Relaxed surfaces of Hf5B8SnPb (P-6m2)

Miller indices refer to the conventional cell with roughly a = 3.2 Å, c = 87.9 Å. A slab's termination, or an adsorbate's site, needn't be the most stable one. Unless it was free, the lattice is the bulk crystal's, which may come from another functional.

A (0001) slab (32 B, 20 Hf, 4 Pb and 4 Sn atoms), relaxed in r2SCAN with the first 56 atoms held:
60
Lattice="3.1703 0 0 -1.5852 2.7456 0 0 0 99.6181" pbc="T T F"
B 1.585 0.915 11.787
B 0 1.83 11.796
Hf 0 0 13.527
B 1.585 0.915 15.258
B 0 1.83 15.261
Hf 0 0 16.993
B 1.585 0.915 18.724
B 0 1.83 18.726
Hf 0 0 20.456
B 1.585 0.915 22.195
B 0 1.83 22.192
Hf 0 0 23.869
Sn 0 1.83 26.302
Hf 0 0 28.737
B 1.585 0.915 30.41
B 0 1.83 30.416
Hf 0 0 32.151
B 1.585 0.915 33.881
B 0 1.83 33.881
Hf 0 0 35.615
B 1.585 0.915 37.348
B 0 1.83 37.348
Hf 0 0 39.079
B 1.585 0.915 40.819
B 0 1.83 40.814
Hf 0 0 42.492
Sn 0 1.83 44.927
Hf 0 0 47.362
B 1.585 0.915 49.035
B 0 1.83 49.04
Hf 0 0 50.775
B 1.585 0.915 52.506
B 0 1.83 52.506
Hf 0 0 54.239
B 1.585 0.915 55.973
B 0 1.83 55.973
Hf 0 0 57.704
B 1.585 0.915 59.444
B 0 1.83 59.438
Hf 0 0 61.117
Sn 0 1.83 63.552
Hf 0 0 65.986
B 1.585 0.915 67.659
B 0 1.83 67.663
Hf 0 0 69.398
B 1.585 0.915 71.13
B 0 1.83 71.129
Hf 0 0 72.861
B 1.585 0.915 74.596
B 0 1.83 74.593
Hf 0 0 76.327
B 1.585 0.915 78.067
B 0 1.83 78.058
Hf 0 0 79.731
Pb 0 1.83 82.354
Pb 0 1.83 85.658
Pb 0 1.83 7.415
Hf 0 0 10.128
Sn 0 1.83 88.87
Pb 0 1.83 92.061

A (10-13) slab (128 B, 80 Hf, 16 Pb and 16 Sn atoms), relaxed in r2SCAN with the first 127 atoms held:
240
Lattice="3.1703 0 0 1.5852 88.3067 0 0 0 29.2908" pbc="T T F"
B 1.585 80.078 11.818
Hf 3.17 12.209 11.894
B 1.585 22.206 11.912
B 1.585 61.366 11.903
Hf 3.17 71.419 11.926
B 1.585 3.498 11.997
B 3.17 32.645 11.97
B 1.585 83.533 12.142
Hf 3.17 15.607 12.213
B 1.585 25.662 12.235
B 3.17 54.372 12.167
B 1.585 64.817 12.227
Hf 3.17 74.818 12.244
B 1.585 6.948 12.321
Pb 3.17 36.922 12.371
B 3.17 57.828 12.491
B 1.585 10.4 12.644
B 1.585 29.112 12.559
Sn 1.585 68.909 12.61
Hf 3.17 78.267 12.568
Hf 3.17 20.454 12.667
Pb 3.17 40.212 12.679
B 3.17 61.279 12.814
B 3.17 3.407 12.908
B 1.585 32.569 12.882
Hf 1.585 52.63 12.923
Hf 3.17 81.716 12.891
B 1.585 13.85 12.967
Hf 3.17 23.852 12.985
Sn 3.17 43.428 12.981
B 1.585 73.005 12.994
B 3.17 64.735 13.138
B 3.17 6.863 13.232
Hf 1.585 56.019 13.241
Hf 3.17 85.114 13.209
Hf 3.17 27.3 13.308
Pb 3.17 46.644 13.282
B 1.585 76.456 13.317
Sn 1.585 17.946 13.351
B 3.17 10.315 13.555
Hf 3.17 30.751 13.631
Pb 3.17 49.933 13.59
Hf 1.585 59.47 13.564
B 1.585 79.907 13.64
Hf 1.585 1.656 13.663
B 1.585 22.039 13.734
B 3.17 13.77 13.879
Hf 3.17 34.14 13.949
Hf 1.585 62.918 13.887
B 3.17 72.914 13.905
Hf 1.585 5.054 13.982
B 3.17 54.21 13.991
B 1.585 83.358 13.964
B 1.585 25.49 14.058
Hf 1.585 66.316 14.206
B 3.17 76.37 14.228
Hf 1.585 8.503 14.305
B 3.17 57.66 14.314
Sn 1.585 87.453 14.347
B 1.585 28.939 14.381
Hf 1.585 11.953 14.628
B 3.17 21.95 14.645
B 3.17 61.11 14.637
B 3.17 79.822 14.552
B 3.17 3.242 14.731
B 1.585 32.389 14.704
Hf 1.585 71.163 14.66
Hf 1.585 15.351 14.946
B 1.585 54.116 14.901
B 3.17 83.277 14.875
B 3.17 25.406 14.969
B 3.17 64.561 14.96
Hf 1.585 74.562 14.978
B 3.17 6.692 15.054
Pb 1.585 36.666 15.105
B 1.585 57.572 15.225
B 3.17 28.856 15.292
Sn 3.17 68.653 15.344
Hf 1.585 78.011 15.301
B 3.17 10.144 15.378
Hf 1.585 20.198 15.4
Pb 1.585 39.956 15.413
B 1.585 61.023 15.548
B 1.585 3.151 15.642
B 3.17 32.313 15.616
Hf 1.585 81.46 15.624
B 3.17 13.594 15.701
Hf 1.585 23.596 15.719
Sn 1.585 43.172 15.714
Hf 3.17 52.374 15.657
B 3.17 72.749 15.727
B 1.585 64.479 15.872
Hf 1.585 84.858 15.943
B 1.585 6.607 15.965
Hf 1.585 27.044 16.042
Pb 1.585 46.388 16.015
Hf 3.17 55.763 15.975
Sn 3.17 17.69 16.085
B 3.17 76.199 16.051
B 1.585 10.059 16.289
Pb 1.585 49.677 16.324
Hf 3.17 59.214 16.298
Hf 3.17 1.4 16.397
Hf 1.585 30.495 16.365
B 3.17 79.651 16.374
B 3.17 21.783 16.468
B 1.585 13.514 16.613
Hf 3.17 62.662 16.621
B 1.585 72.658 16.638
Hf 3.17 4.798 16.715
Hf 1.585 33.884 16.682
B 1.585 53.954 16.724
B 3.17 83.102 16.697
B 3.17 25.234 16.791
Hf 3.17 66.06 16.939
Hf 3.17 8.247 17.038
B 1.585 57.404 17.047
B 1.585 76.114 16.962
B 3.17 28.683 17.114
Sn 3.17 87.197 17.081
B 1.585 79.566 17.285
Hf 3.17 11.696 17.361
B 1.585 21.694 17.379
B 3.17 32.133 17.438
B 1.585 60.854 17.371
Hf 3.17 70.907 17.393
B 1.585 2.986 17.465
B 1.585 14.241 7.842
B 3.17 14.218 8.363
B 1.585 22.57 8.625
B 1.585 83.755 8.832
Hf 1.585 8.949 8.973
B 3.17 22.512 9.142
Hf 1.585 12.413 9.223
B 3.17 83.732 9.356
Hf 1.585 15.817 9.481
B 3.17 3.699 9.621
B 1.585 32.87 9.603
B 3.17 7.351 9.685
B 3.17 10.608 9.94
Hf 1.585 20.73 9.946
B 3.17 65.024 9.851
Hf 1.585 78.443 9.952
B 1.585 3.645 10.126
B 3.17 32.816 10.11
B 3.17 14.09 10.229
Sn 3.17 18.227 10.237
Hf 1.585 81.934 10.214
Hf 1.585 24.125 10.319
B 1.585 64.989 10.366
B 1.585 7.155 10.482
Hf 1.585 85.322 10.473
B 3.17 73.226 10.584
Hf 1.585 27.548 10.698
B 3.17 76.825 10.653
B 1.585 10.535 10.832
B 3.17 80.124 10.918
Hf 3.17 1.877 10.977
B 3.17 22.306 11.005
Hf 1.585 30.995 10.955
Hf 3.17 59.638 10.959
B 1.585 14.007 11.136
B 1.585 73.158 11.101
Hf 3.17 5.364 11.23
Hf 3.17 63.166 11.21
B 3.17 83.602 11.229
B 3.17 25.772 11.345
Hf 1.585 34.41 11.268
Sn 3.17 87.707 11.259
Hf 3.17 66.575 11.511
B 1.585 76.639 11.465
Hf 3.17 8.778 11.635
B 1.585 54.421 11.604
B 3.17 29.178 11.664
B 1.585 58.029 11.664
Hf 3.17 15.14 17.622
B 3.17 53.833 17.609
B 1.585 83.037 17.601
B 1.585 25.133 17.692
B 1.585 64.334 17.698
Hf 3.17 74.27 17.659
B 1.585 6.43 17.83
B 3.17 57.304 17.936
B 1.585 28.615 18.021
Hf 3.17 19.905 18.065
Pb 3.17 36.314 18.135
Hf 3.17 77.708 18.067
B 1.585 9.9 18.185
Sn 1.585 68.404 18.175
B 1.585 32.054 18.318
B 3.17 60.759 18.279
Hf 3.17 81.245 18.281
B 3.17 2.912 18.371
Hf 3.17 23.319 18.372
Hf 1.585 52.106 18.425
B 1.585 72.498 18.459
B 3.17 6.251 18.633
Sn 3.17 42.688 18.607
Hf 1.585 55.482 18.637
B 3.17 64.245 18.599
Hf 3.17 84.652 18.615
B 3.17 9.842 18.709
Hf 3.17 26.783 18.774
B 1.585 75.907 18.818
Pb 3.17 39.463 18.946
Sn 1.585 17.419 18.964
Hf 3.17 30.274 19.032
Hf 1.585 1.146 19.087
Hf 1.585 58.914 19.053
B 1.585 79.431 19.166
Hf 1.585 4.596 19.332
Hf 1.585 62.451 19.274
Hf 3.17 33.542 19.411
B 3.17 53.738 19.434
B 3.17 72.416 19.354
Pb 3.17 45.947 19.456
Pb 3.17 49.418 19.459
B 1.585 24.898 19.569
Hf 1.585 65.846 19.634
B 3.17 75.718 19.607
B 3.17 79.391 19.674
B 3.17 57.124 19.796
B 1.585 28.493 19.905
Sn 1.585 86.946 19.953
B 3.17 24.88 20.092
Hf 1.585 70.676 20.111
B 3.17 60.634 20.157
B 1.585 53.666 20.323
Hf 1.585 74.08 20.318
B 3.17 28.41 20.421
B 1.585 56.933 20.585
B 1.585 60.594 20.664
Sn 3.17 68.152 21.011
Pb 1.585 35.616 21.065
Sn 1.585 43.356 21.183
Hf 3.17 52.049 21.178
Hf 3.17 55.312 21.305
Pb 1.585 38.639 21.791
Pb 1.585 46.347 22.37
Pb 1.585 49.656 22.45

A (10-13) slab (128 B, 80 Hf, 16 Pb and 16 Sn atoms), relaxed in r2SCAN with the first 127 atoms held:
240
Lattice="3.1703 0 0 1.5852 88.3067 0 0 0 29.2908" pbc="T T F"
B 1.585 80.078 11.818
Hf 3.17 12.209 11.894
B 1.585 22.206 11.912
B 1.585 61.366 11.903
Hf 3.17 71.419 11.926
B 1.585 3.498 11.997
B 3.17 32.645 11.97
B 1.585 83.533 12.142
Hf 3.17 15.607 12.213
B 1.585 25.662 12.235
B 3.17 54.372 12.167
B 1.585 64.817 12.227
Hf 3.17 74.818 12.244
B 1.585 6.948 12.321
Pb 3.17 36.922 12.371
B 3.17 57.828 12.491
B 1.585 10.4 12.644
B 1.585 29.112 12.559
Sn 1.585 68.909 12.61
Hf 3.17 78.267 12.568
Hf 3.17 20.454 12.667
Pb 3.17 40.212 12.679
B 3.17 61.279 12.814
B 3.17 3.407 12.908
B 1.585 32.569 12.882
Hf 1.585 52.63 12.923
Hf 3.17 81.716 12.891
B 1.585 13.85 12.967
Hf 3.17 23.852 12.985
Sn 3.17 43.428 12.981
B 1.585 73.005 12.994
B 3.17 64.735 13.138
B 3.17 6.863 13.232
Hf 1.585 56.019 13.241
Hf 3.17 85.114 13.209
Hf 3.17 27.3 13.308
Pb 3.17 46.644 13.282
B 1.585 76.456 13.317
Sn 1.585 17.946 13.351
B 3.17 10.315 13.555
Hf 3.17 30.751 13.631
Pb 3.17 49.933 13.59
Hf 1.585 59.47 13.564
B 1.585 79.907 13.64
Hf 1.585 1.656 13.663
B 1.585 22.039 13.734
B 3.17 13.77 13.879
Hf 3.17 34.14 13.949
Hf 1.585 62.918 13.887
B 3.17 72.914 13.905
Hf 1.585 5.054 13.982
B 3.17 54.21 13.991
B 1.585 83.358 13.964
B 1.585 25.49 14.058
Hf 1.585 66.316 14.206
B 3.17 76.37 14.228
Hf 1.585 8.503 14.305
B 3.17 57.66 14.314
Sn 1.585 87.453 14.347
B 1.585 28.939 14.381
Hf 1.585 11.953 14.628
B 3.17 21.95 14.645
B 3.17 61.11 14.637
B 3.17 79.822 14.552
B 3.17 3.242 14.731
B 1.585 32.389 14.704
Hf 1.585 71.163 14.66
Hf 1.585 15.351 14.946
B 1.585 54.116 14.901
B 3.17 83.277 14.875
B 3.17 25.406 14.969
B 3.17 64.561 14.96
Hf 1.585 74.562 14.978
B 3.17 6.692 15.054
Pb 1.585 36.666 15.105
B 1.585 57.572 15.225
B 3.17 28.856 15.292
Sn 3.17 68.653 15.344
Hf 1.585 78.011 15.301
B 3.17 10.144 15.378
Hf 1.585 20.198 15.4
Pb 1.585 39.956 15.413
B 1.585 61.023 15.548
B 1.585 3.151 15.642
B 3.17 32.313 15.616
Hf 1.585 81.46 15.624
B 3.17 13.594 15.701
Hf 1.585 23.596 15.719
Sn 1.585 43.172 15.714
Hf 3.17 52.374 15.657
B 3.17 72.749 15.727
B 1.585 64.479 15.872
Hf 1.585 84.858 15.943
B 1.585 6.607 15.965
Hf 1.585 27.044 16.042
Pb 1.585 46.388 16.015
Hf 3.17 55.763 15.975
Sn 3.17 17.69 16.085
B 3.17 76.199 16.051
B 1.585 10.059 16.289
Pb 1.585 49.677 16.324
Hf 3.17 59.214 16.298
Hf 3.17 1.4 16.397
Hf 1.585 30.495 16.365
B 3.17 79.651 16.374
B 3.17 21.783 16.468
B 1.585 13.514 16.613
Hf 3.17 62.662 16.621
B 1.585 72.658 16.638
Hf 3.17 4.798 16.715
Hf 1.585 33.884 16.682
B 1.585 53.954 16.724
B 3.17 83.102 16.697
B 3.17 25.234 16.791
Hf 3.17 66.06 16.939
Hf 3.17 8.247 17.038
B 1.585 57.404 17.047
B 1.585 76.114 16.962
B 3.17 28.683 17.114
Sn 3.17 87.197 17.081
B 1.585 79.566 17.285
Hf 3.17 11.696 17.361
B 1.585 21.694 17.379
B 3.17 32.133 17.438
B 1.585 60.854 17.371
Hf 3.17 70.907 17.393
B 1.585 2.986 17.465
B 1.585 14.254 7.85
B 3.17 14.22 8.365
Hf 1.585 5.559 8.637
B 1.585 22.572 8.625
B 1.585 83.79 8.856
Hf 1.585 8.952 8.958
B 3.17 22.514 9.142
Hf 1.585 12.412 9.226
B 3.17 3.911 9.348
B 3.17 83.754 9.37
Hf 1.585 15.826 9.486
B 3.17 7.197 9.627
B 1.585 32.869 9.603
Hf 1.585 75.016 9.621
B 3.17 10.602 9.922
Hf 1.585 20.732 9.945
B 3.17 65.036 9.861
Hf 1.585 78.468 9.951
B 1.585 3.677 10.096
B 3.17 32.816 10.111
B 3.17 14.084 10.231
Sn 3.17 18.231 10.241
Hf 1.585 81.94 10.22
Hf 1.585 24.126 10.319
B 3.17 73.354 10.328
B 1.585 64.991 10.37
B 1.585 7.101 10.518
Hf 1.585 85.357 10.495
Hf 3.17 56.217 10.632
B 3.17 76.698 10.596
Hf 1.585 27.548 10.698
B 1.585 10.535 10.821
Hf 3.17 2.009 10.913
Hf 3.17 59.685 10.943
B 3.17 80.126 10.913
B 3.17 22.307 11.005
Hf 1.585 30.995 10.956
B 1.585 14.007 11.138
B 1.585 73.115 11.085
Hf 3.17 63.163 11.214
B 3.17 83.607 11.232
Sn 3.17 87.79 11.217
Hf 3.17 5.338 11.303
B 3.17 25.772 11.345
Hf 1.585 34.411 11.267
B 1.585 54.556 11.355
Hf 3.17 66.584 11.519
B 1.585 76.598 11.497
Hf 3.17 8.746 11.59
B 1.585 57.909 11.592
B 3.17 29.178 11.664
Hf 3.17 15.142 17.62
B 3.17 53.83 17.625
B 1.585 83.043 17.6
B 1.585 25.133 17.692
B 1.585 64.332 17.699
Hf 3.17 74.243 17.724
B 1.585 6.405 17.857
B 1.585 28.615 18.021
B 3.17 57.301 17.952
Hf 3.17 77.784 18.032
Hf 3.17 19.905 18.065
Pb 3.17 36.304 18.134
B 1.585 9.928 18.188
Sn 1.585 68.41 18.184
B 3.17 2.764 18.306
B 1.585 32.054 18.317
B 3.17 60.791 18.275
Hf 3.17 81.249 18.283
B 3.17 6.386 18.394
Hf 3.17 23.32 18.372
Hf 1.585 52.055 18.355
B 1.585 72.454 18.515
Sn 3.17 42.665 18.608
B 3.17 64.254 18.598
Hf 3.17 84.658 18.62
B 3.17 9.833 18.713
Hf 1.585 55.448 18.7
Hf 3.17 26.783 18.774
B 1.585 75.911 18.842
Sn 1.585 17.419 18.966
Hf 3.17 30.274 19.032
Pb 3.17 39.433 18.952
Hf 1.585 58.992 19.025
Hf 1.585 1.225 19.103
B 1.585 79.477 19.166
Hf 1.585 62.46 19.277
B 3.17 72.236 19.333
Hf 3.17 33.539 19.414
Pb 3.17 45.928 19.432
B 3.17 53.66 19.432
B 3.17 75.889 19.367
Pb 3.17 49.427 19.51
B 1.585 24.898 19.569
Hf 1.585 65.849 19.64
B 3.17 79.404 19.684
B 3.17 57.115 19.832
B 1.585 28.493 19.905
Sn 1.585 86.961 19.944
B 3.17 24.88 20.092
Hf 1.585 70.706 20.144
B 1.585 53.475 20.246
B 3.17 60.686 20.159
B 3.17 28.41 20.421
B 1.585 57.092 20.351
B 1.585 60.613 20.676
Sn 3.17 68.133 21.021
Pb 1.585 35.61 21.072
Sn 1.585 43.34 21.181
Hf 3.17 52.091 21.186
Pb 1.585 38.634 21.803
Pb 1.585 46.294 22.341
Pb 1.585 49.644 22.48

A (10-12) slab (128 B, 80 Hf, 16 Pb and 16 Sn atoms), relaxed in r2SCAN with the first 131 atoms held:
240
Lattice="3.1703 0 0 0 88.093 0 0 0 29.365" pbc="T T F"
Hf 0 78.114 11.743
Hf 1.585 34.223 11.753
B 1.585 64.66 11.82
B 1.585 6.936 11.882
B 0 22.121 11.914
Hf 0 81.572 11.959
B 1.585 10.397 12.099
B 0 25.58 12.13
B 0 54.219 12.085
Sn 1.585 68.763 12.076
Hf 0 84.978 12.172
B 1.585 13.861 12.315
B 0 29.038 12.346
B 0 57.683 12.301
B 1.585 72.868 12.332
Hf 0 1.746 12.475
B 0 61.143 12.517
B 1.585 76.327 12.548
B 0 32.496 12.562
Hf 0 5.152 12.688
B 0 64.607 12.733
B 1.585 22.06 12.827
Pb 0 36.784 12.83
B 1.585 79.787 12.764
Hf 0 8.61 12.904
Hf 1.585 52.501 12.894
B 1.585 25.524 13.043
Pb 0 40.081 13.036
B 1.585 83.246 12.981
Hf 0 12.067 13.12
Hf 1.585 55.898 13.106
Sn 0 43.305 13.237
B 0 72.806 13.245
Sn 1.585 87.351 13.237
Hf 0 15.474 13.333
B 1.585 28.983 13.259
Hf 1.585 59.357 13.322
Pb 0 46.529 13.438
B 1.585 3.364 13.493
B 1.585 32.448 13.476
Hf 1.585 62.814 13.538
B 0 76.27 13.462
Hf 0 20.333 13.636
Pb 0 49.826 13.644
B 1.585 6.822 13.709
B 0 79.73 13.678
Hf 0 23.739 13.849
Hf 1.585 66.22 13.751
B 1.585 10.283 13.925
B 0 54.114 13.912
B 0 83.194 13.894
B 1.585 13.741 14.141
Hf 0 27.195 14.065
B 0 57.572 14.128
Hf 1.585 71.079 14.055
Hf 0 30.655 14.281
B 0 61.03 14.344
Hf 1.585 74.486 14.267
B 0 3.302 14.406
Sn 1.585 17.847 14.398
Hf 0 34.052 14.493
Hf 1.585 77.943 14.483
B 0 6.765 14.623
B 0 64.489 14.56
B 1.585 21.95 14.654
Hf 1.585 81.401 14.699
B 0 10.226 14.839
B 1.585 54.048 14.825
Sn 0 68.592 14.816
B 1.585 25.409 14.87
Hf 1.585 84.807 14.912
B 1.585 57.512 15.041
B 0 13.69 15.055
B 1.585 28.867 15.086
B 0 72.697 15.073
Hf 1.585 1.574 15.216
B 1.585 32.325 15.302
B 1.585 60.971 15.257
B 0 76.156 15.289
Hf 1.585 4.981 15.428
B 1.585 64.436 15.474
B 0 79.616 15.505
Hf 1.585 8.439 15.644
B 0 21.889 15.567
Pb 1.585 36.613 15.57
Hf 0 52.33 15.635
B 0 83.075 15.721
B 0 25.353 15.784
Pb 1.585 39.91 15.776
Hf 0 55.727 15.847
Hf 1.585 11.896 15.86
B 0 28.812 16
Sn 1.585 43.134 15.977
B 1.585 72.635 15.986
Sn 0 87.18 15.977
Hf 1.585 15.303 16.073
Hf 0 59.186 16.063
B 0 3.193 16.234
B 0 32.277 16.216
Pb 1.585 46.358 16.179
B 1.585 76.099 16.202
Hf 0 62.643 16.279
B 0 6.651 16.45
Hf 1.585 20.162 16.376
Pb 1.585 49.655 16.384
B 1.585 79.559 16.418
Hf 0 66.049 16.491
Hf 1.585 23.568 16.589
B 1.585 83.023 16.634
B 0 10.111 16.666
B 1.585 53.942 16.652
Hf 1.585 27.024 16.805
Hf 0 70.908 16.795
B 0 13.57 16.882
B 1.585 57.4 16.868
Hf 1.585 30.484 17.021
Hf 0 74.315 17.008
B 1.585 3.13 17.147
Sn 0 17.676 17.138
B 1.585 60.859 17.084
Hf 1.585 33.881 17.233
Hf 0 77.772 17.224
B 1.585 64.318 17.3
B 1.585 6.594 17.363
B 0 21.779 17.394
Hf 0 81.229 17.439
B 1.585 10.055 17.579
B 0 25.238 17.61
B 0 53.876 17.565
Sn 1.585 68.42 17.556
Hf 0 84.636 17.652
B 1.585 83.5 7.854
B 1.585 3.739 8.368
B 0 83.48 8.369
B 0 3.698 8.886
Hf 1.585 74.794 8.918
B 1.585 14.005 9.011
Hf 1.585 78.221 9.119
Hf 1.585 81.698 9.284
Hf 1.585 85.117 9.443
B 0 13.984 9.53
B 1.585 22.313 9.527
B 0 64.798 9.45
Hf 1.585 1.942 9.746
B 0 73.165 9.682
B 0 76.482 9.841
Hf 1.585 5.347 10.012
B 0 22.271 10.046
B 1.585 64.771 9.958
B 0 79.91 10.028
Sn 0 87.544 10.124
B 1.585 32.621 10.165
B 0 83.396 10.238
Hf 1.585 8.773 10.288
Hf 1.585 12.209 10.444
B 1.585 72.95 10.435
Hf 0 56.014 10.492
Hf 1.585 15.618 10.599
B 0 32.59 10.682
Hf 0 59.484 10.695
B 1.585 76.416 10.738
B 0 3.549 10.754
Hf 1.585 20.519 10.908
Hf 0 62.969 10.861
B 1.585 79.871 10.931
B 0 7.019 10.99
Hf 0 66.402 11.056
B 1.585 83.347 11.147
B 0 10.426 11.202
Hf 1.585 23.919 11.173
Sn 0 18.035 11.291
B 1.585 54.376 11.267
Hf 0 71.302 11.331
B 0 13.9 11.404
Hf 1.585 27.358 11.449
B 1.585 57.732 11.4
Hf 1.585 30.815 11.597
B 1.585 61.17 11.611
Hf 0 74.676 11.581
B 1.585 3.487 11.66
B 1.585 13.537 17.786
B 0 28.712 17.839
B 0 57.331 17.776
Hf 0 1.361 17.887
B 1.585 72.5 17.855
B 0 32.16 18.033
B 0 60.824 17.99
Hf 0 4.79 18.089
B 1.585 75.955 18.098
B 0 64.29 18.203
B 1.585 21.699 18.296
Hf 1.585 52.107 18.342
B 1.585 79.487 18.319
Hf 0 8.268 18.393
Hf 0 11.76 18.522
B 1.585 25.164 18.515
Pb 0 36.345 18.606
Hf 1.585 55.508 18.583
B 0 75.953 18.635
B 1.585 28.66 18.74
B 0 72.307 18.682
Hf 0 15.183 18.75
Hf 1.585 59.052 18.795
B 0 79.409 18.848
B 1.585 32.104 18.92
Sn 0 42.72 18.881
Hf 1.585 62.519 18.942
Sn 1.585 86.988 18.869
Hf 0 19.946 19.049
B 1.585 6.403 19.241
Hf 0 23.368 19.248
Hf 1.585 65.928 19.177
Pb 0 39.496 19.328
B 0 53.742 19.372
B 1.585 10.015 19.466
Hf 0 26.849 19.546
Hf 1.585 70.788 19.521
Pb 0 46.013 19.594
Pb 0 49.516 19.577
Hf 0 30.353 19.696
B 0 57.204 19.662
B 0 6.4 19.764
B 0 60.777 19.878
B 0 9.954 19.984
Sn 1.585 17.494 20.03
Hf 0 33.622 19.97
B 1.585 53.583 20.19
B 1.585 57.199 20.184
B 1.585 24.986 20.396
B 1.585 60.717 20.398
Sn 0 68.253 20.441
B 1.585 28.597 20.625
B 0 24.983 20.918
B 0 28.529 21.141
Hf 0 52.228 21.172
Sn 1.585 43.48 21.43
Pb 1.585 35.74 21.566
Pb 1.585 38.785 22.203
Pb 1.585 46.468 22.492
Pb 1.585 49.824 22.538
